Relaxed surfaces of ScPt3 (Pm-3m)

Miller indices refer to the conventional cell with roughly a = 4.0 Å. A slab's termination, or an adsorbate's site, needn't be the most stable one. Unless it was free, the lattice is the bulk crystal's, which may come from another functional.

A (111) slab with O added as an adsorbate (OPt12Sc4), relaxed in RPBE with the first 8 atoms held:
17
Lattice="5.7029 0 0 2.8515 4.9389 0 0 0 21.8846" pbc="T T F"
Pt 1.45 0.837 6.223
Pt 4.253 0.837 6.223
Pt 2.851 3.264 6.223
Sc 5.703 3.293 6.199
Sc 2.851 1.646 8.466
Pt 5.703 1.648 8.536
Pt 4.279 4.115 8.536
Pt 7.127 4.115 8.536
Pt 2.834 0.001 10.834
Pt 4.268 2.484 10.834
Sc 5.686 0.01 10.874
Pt 7.102 2.485 10.901
Pt 4.276 0.824 13.087
Pt 1.39 0.905 13.149
Pt 2.763 3.283 13.149
Sc 5.635 3.332 13.361
O 4.171 4.177 14.434

A (111) slab with O added as an adsorbate (OPt12Sc4), relaxed in RPBE with the first 8 atoms held:
17
Lattice="5.7029 0 0 2.8515 4.9389 0 0 0 21.8846" pbc="T T F"
Pt 1.45 0.837 6.223
Pt 4.253 0.837 6.223
Pt 2.851 3.264 6.223
Sc 5.703 3.293 6.199
Sc 2.851 1.646 8.466
Pt 5.703 1.648 8.536
Pt 4.279 4.115 8.536
Pt 7.127 4.115 8.536
Pt 1.46 2.45 10.831
Pt 4.306 2.482 10.862
Sc 2.863 4.932 10.882
Pt 5.707 4.908 10.862
Pt 4.389 0.759 13.107
Pt 1.511 0.677 13.201
Pt 3.02 3.292 13.201
Sc 5.808 3.232 13.285
O 1.565 2.389 14.383
